Relaxed crystal structures

SrCu2SnSe4 (Ama2), relaxed in r2SCAN+rVV10:
{"group": "Ama2", "cell": {"a": 10.919, "b": 10.765, "c": 6.7}, "sites": [["Sr", "4a", 0, 0, 0], ["Sn", "4b", 0.25, 0.152, 0.4024], ["Cu", "8c", 0.1316, 0.2766, 0.8946], ["Se", "8c", 0.0679, 0.2622, 0.2374], ["Se", "4b", 0.25, 0.9393, 0.228], ["Se", "4b", 0.25, 0.095, 0.7721]]}

SrCu2SnSe4 (Ama2), relaxed in HSEsol:
{"group": "Ama2", "cell": {"a": 10.907, "b": 10.717, "c": 6.654}, "sites": [["Sr", "4a", 0, 0, 0], ["Sn", "4b", 0.25, 0.1506, 0.4045], ["Cu", "8c", 0.131, 0.2781, 0.8968], ["Se", "8c", 0.0696, 0.2599, 0.2429], ["Se", "4b", 0.25, 0.9408, 0.2275], ["Se", "4b", 0.25, 0.0961, 0.7726]]}

Cu6Sn2SiS9 (C2), relaxed in r2SCAN+rVV10:
{"group": "C2", "cell": {"a": 15.967, "b": 5.334, "c": 8.408, "beta": 108.6}, "sites": [["Si", "2a", 0, 0.0203, 0], ["Sn", "4c", 0.8803, -0.004, 0.3313], ["Cu", "4c", 0.0571, 0.5, 0.3237], ["Cu", "4c", 0.1639, 0.4902, 0.0014], ["Cu", "4c", 0.2145, -0.0168, 0.3278], ["S", "4c", 0.1055, 0.2335, 0.1587], ["S", "4c", 0.9502, 0.7516, 0.1489], ["S", "2b", 0, 0.2802, 0.5], ["S", "4c", 0.7699, 0.2619, 0.1534], ["S", "4c", 0.8276, 0.7175, 0.5025]]}

Rb2ZnSnTe4 (I-42m), relaxed in r2SCAN+rVV10:
{"group": "I-42m", "cell": {"a": 8.812, "c": 7.184}, "sites": [["Sn", "2a", 0, 0, 0], ["Zn", "2b", 0, 0, 0.5], ["Rb", "4c", 0, 0.5, 0], ["Te", "8i", 0.1664, 0.1664, 0.2565]]}

RbSnTe2 (I-42m), relaxed in r2SCAN+rVV10:
{"group": "I-42m", "cell": {"a": 8.784, "c": 7.735}, "sites": [["Sn", "2a", 0, 0, 0], ["Sn", "2b", 0, 0, 0.5], ["Rb", "4c", 0, 0.5, 0], ["Te", "8i", 0.1793, 0.1793, 0.2805]]}

SnSi5 (C2/m), relaxed in r2SCAN+rVV10:
{"group": "C2/m", "cell": {"a": 7.676, "b": 7.916, "c": 17.818, "beta": 96.13}, "sites": [["Sn", "4i", 0.0849, 0, 0.073], ["Sn", "4i", 0.4517, 0, 0.0733], ["Si", "8j", 0.0396, 0.2498, 0.1592], ["Si", "8j", 0.3086, 0.257, 0.2353], ["Si", "4i", 0.3273, 0, 0.3075], ["Si", "4i", 0.8278, 0, 0.3126], ["Si", "4i", 0.0993, 0, 0.3866], ["Si", "4i", 0.5941, 0, 0.3873], ["Si", "8j", 0.1155, 0.249, 0.4615]]}

Sn2Si15 (P2221), relaxed in r2SCAN+rVV10:
{"group": "P222_1", "cell": {"a": 5.494, "b": 24.615, "c": 5.478}, "sites": [["Sn", "4e", 0.815, 0.0544, 0.9312], ["Si", "2c", 0, 0.1174, 0.25], ["Si", "2d", 0.5, 0.8822, 0.25], ["Si", "4e", 0.2564, 0.1717, 0.008], ["Si", "2c", 0, 0.7753, 0.25], ["Si", "2d", 0.5, 0.2286, 0.25], ["Si", "4e", 0.753, 0.2812, -0.0026], ["Si", "2c", 0, 0.336, 0.25], ["Si", "2d", 0.5, 0.6641, 0.25], ["Si", "4e", 0.2512, 0.3906, 0.0008], ["Si", "2c", 0, 0.555, 0.25], ["Si", "2d", 0.5, 0.4456, 0.25], ["Si", "2b", 0.7508, 0.5, 0]]}

Sn2Ge3Si14 (C2221), relaxed in r2SCAN+rVV10:
{"group": "C222_1", "cell": {"a": 5.517, "b": 54.976, "c": 5.499}, "sites": [["Sn", "8c", 0.8157, 0.0243, 0.931], ["Si", "4b", 0, 0.0524, 0.25], ["Si", "4b", 0, 0.4475, 0.25], ["Si", "8c", 0.2569, 0.0767, 0.0081], ["Si", "4b", 0, 0.8998, 0.25], ["Si", "4b", 0, 0.6021, 0.25], ["Si", "8c", 0.7531, 0.1256, 0.9972], ["Si", "4b", 0, 0.1499, 0.25], ["Si", "4b", 0, 0.3502, 0.25], ["Ge", "8c", 0.2513, 0.1752, 0.0011], ["Si", "4b", 0, 0.7997, 0.25], ["Si", "4b", 0, 0.7007, 0.25], ["Si", "8c", 0.7506, 0.2247, -0.0005], ["Ge", "4b", 0, 0.25, 0.25]]}

Sn2Ge7Si6 (C2221), relaxed in r2SCAN+rVV10:
{"group": "C222_1", "cell": {"a": 5.6, "b": 44.532, "c": 5.578}, "sites": [["Sn", "8c", 0.8181, 0.03, 0.9282], ["Ge", "4b", 0, 0.0652, 0.25], ["Ge", "4b", 0, 0.4345, 0.25], ["Si", "8c", 0.2571, 0.0959, 0.0093], ["Ge", "4b", 0, 0.8745, 0.25], ["Ge", "4b", 0, 0.628, 0.25], ["Si", "8c", 0.7534, 0.1576, 0.9969], ["Ge", "4b", 0, 0.1884, 0.25], ["Ge", "4b", 0, 0.3117, 0.25], ["Si", "8c", 0.2516, 0.2192, 0.0014], ["Ge", "4b", 0, 0.7503, 0.25]]}

Sn2Ge9Si4 (C2221), relaxed in r2SCAN+rVV10:
{"group": "C222_1", "cell": {"a": 5.637, "b": 44.773, "c": 5.61}, "sites": [["Sn", "8c", 0.8193, 0.0298, 0.928], ["Ge", "4b", 0, 0.0647, 0.25], ["Ge", "4b", 0, 0.4353, 0.25], ["Si", "8c", 0.258, 0.095, 0.0094], ["Ge", "4b", 0, 0.876, 0.25], ["Ge", "4b", 0, 0.6269, 0.25], ["Ge", "8c", 0.7545, 0.1574, 0.9964], ["Si", "4b", 0, 0.1879, 0.25], ["Si", "4b", 0, 0.3123, 0.25], ["Ge", "8c", 0.2524, 0.2182, 0.0019], ["Ge", "4b", 0, 0.7505, 0.25]]}

Sn2Ge9Si2 (P2221), relaxed in HSEsol:
{"group": "P222_1", "cell": {"a": 5.659, "b": 19.569, "c": 5.626}, "sites": [["Sn", "4e", 0.8226, 0.0677, 0.9272], ["Ge", "2c", 0, 0.1462, 0.25], ["Ge", "2d", 0.5, 0.8549, 0.25], ["Ge", "4e", 0.2587, 0.2179, 0.0086], ["Si", "2c", 0, 0.7161, 0.25], ["Si", "2d", 0.5, 0.2901, 0.25], ["Ge", "4e", 0.7544, 0.3559, 0.9975], ["Ge", "2c", 0, 0.4288, 0.25], ["Ge", "2d", 0.5, 0.5725, 0.25], ["Ge", "2b", 0.2529, 0.5, 0]]}

Sn2Ge5Si (C2/m), relaxed in r2SCAN:
{"group": "C2/m", "cell": {"a": 7.927, "b": 8.281, "c": 12.725, "beta": 98.96}, "sites": [["Sn", "4i", 0.0962, 0, 0.1025], ["Sn", "4i", 0.4555, 0, 0.1027], ["Ge", "8j", 0.0557, 0.2498, 0.2224], ["Ge", "8j", 0.3344, 0.2614, 0.3373], ["Ge", "4i", 0.3597, 0, 0.441], ["Si", "4i", 0.8628, 0, 0.4493]]}

Sn2Ge7Si2 (P42/ncm), relaxed in HSEsol:
{"group": "P4_2/ncm", "origin": 2, "cell": {"a": 5.641, "c": 33.198}, "sites": [["Sn", "8i", 0.0734, 0.0734, 0.0379], ["Ge", "8f", 0.75, 0.25, 0.0842], ["Si", "8i", 0.0097, 0.0097, 0.3754], ["Ge", "4e", 0.25, 0.25, 0.163], ["Ge", "4e", 0.25, 0.25, 0.8325], ["Ge", "8i", 0.0053, 0.0053, 0.2077], ["Ge", "4b", 0.75, 0.25, 0.75]]}

SnGe3Si (Cm), relaxed in r2SCANh:
{"group": "Cm", "cell": {"a": 8.149, "b": 7.883, "c": 15.447, "beta": 97.63}, "sites": [["Sn", "4b", 0.7711, 0.1798, 0.0838], ["Ge", "4b", 0.0463, 0.2496, 0.1835], ["Si", "2a", 0.0766, 0, 0.2734], ["Si", "2a", 0.5608, 0, 0.2727], ["Ge", "2a", 0.8388, 0, 0.3569], ["Ge", "2a", 0.3425, 0, 0.3636], ["Ge", "4b", 0.8643, 0.2469, 0.4548], ["Si", "4b", 0.1362, 0.2469, 0.5418], ["Ge", "2a", 0.1607, 0, 0.6353], ["Ge", "2a", 0.6566, 0, 0.628], ["Ge", "2a", 0.9231, 0, 0.7225], ["Ge", "2a", 0.4403, 0, 0.7235], ["Ge", "4b", 0.9549, 0.2494, 0.8168], ["Sn", "4b", 0.2301, 0.1798, 0.9161]]}

Sn3Ge19Si4 (P1), relaxed in r2SCAN+rVV10:
{"group": "P1", "cell": {"a": 5.656, "b": 19.51, "c": 5.619, "alpha": 89.78, "beta": 90.17, "gamma": 89.64}, "sites": [["Ge", "1a", 0.834, 0.0696, 0.913], ["Sn", "1a", 0.1756, 0.0662, 0.5749], ["Sn", "1a", 0.8145, 0.9393, 0.0455], ["Sn", "1a", 0.1699, 0.933, 0.4065], ["Ge", "1a", 1.0022, 0.1409, 0.2278], ["Ge", "1a", 0.5184, 0.1401, 0.7424], ["Ge", "1a", 0.9878, 0.8551, 0.7299], ["Ge", "1a", 0.4967, 0.8574, 0.2221], ["Ge", "1a", 0.2669, 0.2137, -0.0063], ["Ge", "1a", 0.7444, 0.2138, 0.4708], ["Si", "1a", 0.7351, 0.7867, 0.4845], ["Si", "1a", 0.2526, 0.7869, 0.9684], ["Ge", "1a", -0.0033, 0.7203, 0.2283], ["Ge", "1a", 0.0048, 0.2828, 0.7308], ["Ge", "1a", 0.5008, 0.291, 0.2344], ["Ge", "1a", 0.4938, 0.714, 0.7261], ["Si", "1a", 0.7567, 0.3556, 0.9786], ["Si", "1a", 0.2463, 0.3568, 0.4857], ["Ge", "1a", 0.2418, 0.6437, 0.4754], ["Ge", "1a", 0.7522, 0.6445, -0.0197], ["Ge", "1a", -0.0003, 0.4266, 0.2304], ["Ge", "1a", -0.0021, 0.5707, 0.7288], ["Ge", "1a", 0.4985, 0.5724, 0.2284], ["Ge", "1a", 0.5007, 0.4254, 0.7317], ["Ge", "1a", 0.2525, 0.4989, -0.0192], ["Ge", "1a", 0.7455, 0.4988, 0.4799]]}

Sn3Ge19Si4 (R3), relaxed in r2SCAN+rVV10:
{"group": "R3", "cell": {"a": 14.566, "c": 9.891}, "sites": [["Si", "3a", 0, 0, 0], ["Sn", "9b", 0.226, 0.9219, -0.0056], ["Si", "9b", 0.7647, 0.0744, -0.01], ["Ge", "9b", 0.4617, 0.8451, -0.0017], ["Ge", "9b", 0.544, 0.1568, -0.0002], ["Ge", "3a", 0, 0, 0.2451], ["Ge", "9b", 0.2256, 0.9149, 0.2563], ["Ge", "9b", 0.7617, 0.0665, 0.2332], ["Ge", "9b", 0.4605, 0.8478, 0.2478], ["Ge", "9b", 0.5531, 0.1574, 0.2478]]}

Sn3Ge19Si4 (C2), relaxed in r2SCAN+rVV10:
{"group": "C2", "cell": {"a": 12.792, "b": 5.717, "c": 16.663, "beta": 94.41}, "sites": [["Sn", "2a", 0, 0, 0], ["Si", "4c", 0.8071, 0.4996, 0.0761], ["Ge", "4c", 0.6157, 0, 0.1543], ["Si", "4c", 0.4217, 0.4992, 0.2277], ["Sn", "4c", 0.2327, -0.0003, 0.3086], ["Ge", "4c", 0.0351, 0.4994, 0.3828], ["Ge", "4c", 0.8493, 0.001, 0.4647], ["Ge", "4c", 0.1623, 0.737, 0.0401], ["Ge", "4c", 0.9583, 0.2652, 0.1206], ["Ge", "4c", 0.7718, 0.759, 0.1856], ["Ge", "4c", 0.5682, 0.2467, 0.2658], ["Ge", "4c", 0.3916, 0.7233, 0.3461], ["Ge", "4c", 0.191, 0.2713, 0.4278], ["Ge", "2b", 0, 0.7435, 0.5]]}
